Relaxed structures: P6/mmm ZrB2(10-11) on I-42d AgGaTe2(110)

8 cells of ZrB2(10-11) on 2 of AgGaTe2(110), with [10-1-2] along [1-10]; the film is strained by −0.3% and −4.7% in the plane and +0.6% along its normal. The learned potential PET-MAD placed the film on the substrate, for up to three pairs of terminations. DFT then relaxed up to 6 Å on each side of the interface, with the rest of the substrate held and the rest of the film rigid, and the same atoms of each slab alone.

The interface (20 Ag, 96 B, 20 Ga, 40 Te and 48 Zr atoms), relaxed in r2SCAN+rVV10:
224
Lattice="5.319 7.1821 0 -9.6979 7.1821 0 0 0 48" pbc="T T F"
Te -1.161 6.201 6.917
Te -3.351 13.383 6.917
Te -3.732 2.854 7.528
Te -5.922 10.036 7.528
Ga -1.444 3.987 8.065
Ag -6.53 7.337 8.141
Ag 0.978 7.337 8.141
Ga -3.633 11.169 8.065
Ag -1.96 6.928 9.472
Ag -4.149 14.11 9.472
Te 0.125 2.63 9.639
Te -2.065 9.812 9.639
Ga 2.579 3.597 9.731
Ga 0.39 10.779 9.731
Te -4.708 6.217 9.839
Te 2.801 6.217 9.839
Ag -1.095 3.591 11.942
Ga -5.944 7.182 11.942
Ga 1.565 7.182 11.942
Te -5.873 9.812 11.863
Te 1.635 9.812 11.863
Ag -3.284 10.773 11.942
Te -8.439 6.348 12.021
Te -0.93 6.348 12.021
Te -4.684 6.348 14.097
Te 2.824 6.348 14.097
Ga 0 0 14.176
Ag -4.849 3.591 14.176
Ag 2.659 3.591 14.176
Ga -2.19 7.182 14.176
Te 0.07 2.63 14.255
Te -2.119 9.812 14.255
Te -1.024 6.221 16.331
Te -3.214 13.403 16.331
Ga -1.095 3.591 16.41
Ag -5.944 7.182 16.41
Ag 1.565 7.182 16.41
Ga -3.284 10.773 16.41
Te -3.59 2.757 16.49
Te -5.779 9.939 16.49
Ag 0 0 18.645
Te 0.165 2.757 18.566
Ga -4.849 3.591 18.645
Ga 2.659 3.591 18.645
Ag -2.19 7.182 18.645
Te -2.025 9.939 18.566
Te -4.778 6.221 18.724
Te 2.73 6.221 18.724
Te -5.873 9.812 20.8
Te 1.635 9.812 20.8
Ag -1.095 3.591 20.879
Ga -5.944 7.182 20.879
Ga 1.565 7.182 20.879
Ag -3.284 10.773 20.879
Te -8.439 6.348 20.958
Te -0.93 6.348 20.958
Te 2.861 6.339 23.006
Ga 0.031 0.048 23.113
Te 0.181 2.65 23.065
Ag -4.728 3.778 23.125
Ga -2.234 7.205 23.09
Ag -6.967 10.808 23.103
Te -4.776 6.517 23.154
Te -1.983 9.833 23.173
Ag 1.224 7.321 24.981
Ga -3.512 10.662 25.095
Te -3.34 2.726 25.297
Ga -0.888 3.614 25.257
Te -3.334 13.279 25.306
Te -1.265 6.288 25.358
Te -5.912 9.779 25.406
Ag -6.085 7.022 25.928
Te 0.496 2.577 27.315
Te -4.37 5.561 27.631
Te 2.051 6.279 27.609
Ag -0.583 8.086 27.565
Te -2.834 10.011 27.639
Ga -6.533 10.971 27.7
Ga -3.831 2.849 27.948
Ag -8.767 6.958 27.918
B -2.574 2.913 29.703
B -5.048 4.663 29.718
B 1.264 5.528 29.704
B -7.398 6.522 29.749
B -1.131 7.371 29.741
B -3.599 9.118 29.691
B -6.004 10.934 29.698
B -0.17 1.099 29.81
Zr -0.215 3.564 29.97
Zr -2.607 5.374 29.971
Zr 3.704 6.278 30.011
Zr -5.068 7.172 29.984
Zr 1.252 8.079 29.952
Zr -7.474 8.963 29.97
Zr -1.135 9.847 29.964
Zr -3.581 11.666 29.962
B -1.698 1.56 30.326
B -6.555 5.152 30.331
B -0.258 6.031 30.311
B -2.666 7.833 30.318
B -5.096 9.617 30.317
B -4.117 3.377 30.391
B 2.169 4.245 30.372
B -8.967 6.946 30.363
B 1.5 3.347 31.801
B -0.908 5.143 31.804
B -3.339 6.941 31.786
B 2.961 7.838 31.804
B -5.763 8.736 31.798
B 0.533 9.641 31.81
B -1.89 11.429 31.793
B -4.317 13.214 31.817
Zr 0.012 1.327 32.213
Zr -2.408 3.124 32.181
Zr -4.834 4.936 32.183
Zr 1.468 5.827 32.177
Zr -7.266 6.713 32.192
Zr -0.96 7.612 32.188
Zr -3.378 9.415 32.173
Zr -5.813 11.202 32.17
B -0.037 3.798 32.516
B -2.454 5.6 32.503
B 3.84 6.493 32.516
B -4.881 7.392 32.504
B 1.414 8.287 32.503
B -7.31 9.182 32.499
B -1.012 10.084 32.51
B -3.432 11.875 32.502
B -0.692 2.914 34.005
B -3.116 4.706 33.997
B 3.179 5.601 34.001
B -5.54 6.502 34
B 0.757 7.402 34.002
B -7.96 8.3 34.006
B -1.669 9.196 34.002
B -4.093 10.987 33.998
Zr 1.685 3.584 34.35
Zr -5.588 8.97 34.349
Zr -0.742 5.378 34.357
Zr -3.168 7.175 34.352
Zr 3.127 8.068 34.362
Zr 0.706 9.868 34.352
Zr -1.72 11.66 34.352
Zr -4.146 13.451 34.362
B 0.192 1.569 34.719
B -2.232 3.365 34.719
B -4.656 5.16 34.719
B 1.64 6.058 34.719
B -7.081 6.956 34.719
B -0.785 7.854 34.719
B -3.209 9.649 34.719
B -5.634 11.444 34.719
B -0.475 0.669 36.182
B -2.899 2.464 36.182
B -5.324 4.26 36.182
B 0.973 5.158 36.182
B -7.748 6.055 36.182
B -1.452 6.953 36.182
B -3.876 8.749 36.182
B -6.301 10.544 36.182
Zr -0.507 3.16 36.536
Zr -2.932 4.955 36.536
Zr 3.364 5.853 36.536
Zr -5.356 6.751 36.536
Zr 0.94 7.648 36.536
Zr -7.781 8.546 36.536
Zr -1.485 9.444 36.536
Zr -3.909 11.239 36.536
B 1.87 3.834 36.895
B -0.554 5.63 36.895
B -2.979 7.426 36.895
B 3.317 8.323 36.895
B -5.403 9.221 36.895
B 0.893 10.119 36.895
B -1.532 11.914 36.895
B -3.956 13.71 36.895
B 1.217 2.952 38.373
B -1.208 4.748 38.373
B -3.632 6.543 38.373
B 2.664 7.441 38.373
B -6.057 8.339 38.373
B 0.239 9.237 38.373
B -2.185 11.032 38.373
B -4.61 12.828 38.373
Zr -0.276 0.936 38.689
Zr -2.7 2.732 38.689
Zr -5.125 4.527 38.689
Zr 1.171 5.425 38.689
Zr -7.549 6.323 38.689
Zr -1.253 7.221 38.689
Zr -3.678 9.016 38.689
Zr -6.102 10.812 38.689
B -0.321 3.41 39.076
B -2.745 5.206 39.076
B 3.551 6.103 39.076
B -5.17 7.001 39.076
B 1.126 7.899 39.076
B -7.594 8.796 39.076
B -1.298 9.694 39.076
B -3.723 11.49 39.076
B -0.999 2.492 40.613
B -3.424 4.287 40.613
B 2.873 5.185 40.613
B -5.848 6.083 40.613
B 0.448 6.981 40.613
B -8.273 7.878 40.613
B -1.976 8.776 40.613
B -4.401 10.572 40.613
Zr 1.386 3.179 40.879
Zr -1.038 4.975 40.879
Zr -3.462 6.771 40.879
Zr 2.834 7.668 40.879
Zr -5.887 8.566 40.879
Zr 0.409 9.464 40.879
Zr -2.015 11.259 40.879
Zr -4.44 13.055 40.879
B -0.142 1.114 41.122
B -2.566 2.91 41.122
B -4.991 4.705 41.122
B 1.305 5.603 41.122
B -7.415 6.501 41.122
B -1.119 7.399 41.122
B -3.543 9.194 41.122
B -5.968 10.99 41.122

The strained slab of P6/mmm ZrB2(10-11) alone (96 B and 48 Zr atoms), relaxed in r2SCAN+rVV10:
144
Lattice="5.319 7.1821 0 -9.6979 7.1821 0 0 0 25.6" pbc="T T F"
B -0.076 1.199 7.104
B -2.501 2.994 7.104
B -4.925 4.79 7.104
B 1.371 5.688 7.104
B -7.35 6.585 7.104
B -1.054 7.483 7.104
B -3.478 9.279 7.104
B -5.902 11.074 7.104
Zr -0.178 3.596 7.315
Zr -2.602 5.392 7.315
Zr 3.694 6.29 7.315
Zr -5.027 7.187 7.315
Zr 1.269 8.085 7.315
Zr -7.451 8.983 7.315
Zr -1.155 9.881 7.315
Zr -3.58 11.676 7.315
B -1.65 1.609 7.637
B -4.074 3.404 7.637
B 2.222 4.302 7.637
B -6.499 5.2 7.637
B -0.203 6.098 7.637
B -8.923 6.995 7.637
B -2.627 7.893 7.637
B -5.051 9.688 7.637
B 1.531 3.369 9.134
B -0.894 5.164 9.134
B -3.318 6.96 9.134
B 2.978 7.857 9.134
B -5.743 8.755 9.134
B 0.553 9.653 9.134
B -1.871 11.448 9.134
B -4.296 13.244 9.134
Zr 0.033 1.346 9.545
Zr -2.392 3.142 9.545
Zr -4.816 4.937 9.545
Zr 1.48 5.835 9.545
Zr -7.241 6.733 9.545
Zr -0.944 7.63 9.545
Zr -3.369 9.426 9.545
Zr -5.793 11.221 9.545
B -0.015 3.817 9.848
B -2.439 5.612 9.848
B 3.857 6.51 9.848
B -4.864 7.408 9.848
B 1.432 8.305 9.848
B -7.288 9.203 9.848
B -0.992 10.101 9.848
B -3.416 11.896 9.848
B -0.675 2.925 11.35
B -3.099 4.72 11.35
B 3.197 5.618 11.35
B -5.524 6.516 11.35
B 0.772 7.414 11.35
B -7.948 8.311 11.35
B -1.652 9.209 11.35
B -4.077 11.005 11.35
Zr 1.696 3.592 11.702
Zr -0.728 5.388 11.702
Zr -3.153 7.183 11.702
Zr 3.143 8.081 11.702
Zr -5.577 8.979 11.702
Zr 0.719 9.876 11.702
Zr -1.706 11.672 11.702
Zr -4.13 13.467 11.702
B 0.208 1.582 12.068
B -2.217 3.378 12.068
B -4.641 5.173 12.068
B 1.655 6.071 12.068
B -7.066 6.969 12.068
B -0.769 7.867 12.068
B -3.194 9.662 12.068
B -5.618 11.457 12.068
B -0.459 0.682 13.53
B -2.884 2.477 13.53
B -5.308 4.273 13.53
B 0.988 5.171 13.53
B -7.733 6.068 13.53
B -1.437 6.966 13.53
B -3.861 8.762 13.53
B -6.285 10.557 13.53
Zr -0.492 3.173 13.885
Zr -2.917 4.968 13.885
Zr 3.38 5.866 13.885
Zr -5.341 6.764 13.885
Zr 0.955 7.661 13.885
Zr -7.766 8.559 13.885
Zr -1.469 9.457 13.885
Zr -3.894 11.252 13.885
B 1.885 3.847 14.243
B -0.539 5.643 14.243
B -2.963 7.439 14.243
B 3.333 8.336 14.243
B -5.388 9.234 14.243
B 0.908 10.132 14.243
B -1.516 11.927 14.243
B -3.941 13.723 14.243
B 1.232 2.965 15.722
B -1.193 4.761 15.722
B -3.617 6.556 15.722
B 2.679 7.454 15.722
B -6.042 8.352 15.722
B 0.255 9.25 15.722
B -2.17 11.045 15.722
B -4.594 12.841 15.722
Zr -0.261 0.949 16.038
Zr -2.685 2.745 16.038
Zr -5.109 4.54 16.038
Zr 1.187 5.438 16.038
Zr -7.534 6.336 16.038
Zr -1.238 7.234 16.038
Zr -3.662 9.029 16.038
Zr -6.087 10.825 16.038
B -0.306 3.423 16.424
B -2.73 5.218 16.424
B 3.566 6.116 16.424
B -5.154 7.014 16.424
B 1.142 7.912 16.424
B -7.579 8.809 16.424
B -1.283 9.707 16.424
B -3.707 11.503 16.424
B -0.984 2.505 17.961
B -3.408 4.3 17.961
B 2.888 5.198 17.961
B -5.833 6.096 17.961
B 0.463 6.994 17.961
B -8.257 7.891 17.961
B -1.961 8.789 17.961
B -4.386 10.585 17.961
Zr 1.402 3.193 18.227
Zr -1.023 4.988 18.227
Zr -3.447 6.784 18.227
Zr 2.849 7.681 18.227
Zr -5.872 8.579 18.227
Zr 0.424 9.477 18.227
Zr -2 11.272 18.227
Zr -4.425 13.068 18.227
B -0.127 1.127 18.471
B -2.551 2.923 18.471
B -4.976 4.718 18.471
B 1.321 5.616 18.471
B -7.4 6.514 18.471
B -1.104 7.412 18.471
B -3.528 9.207 18.471
B -5.953 11.003 18.471
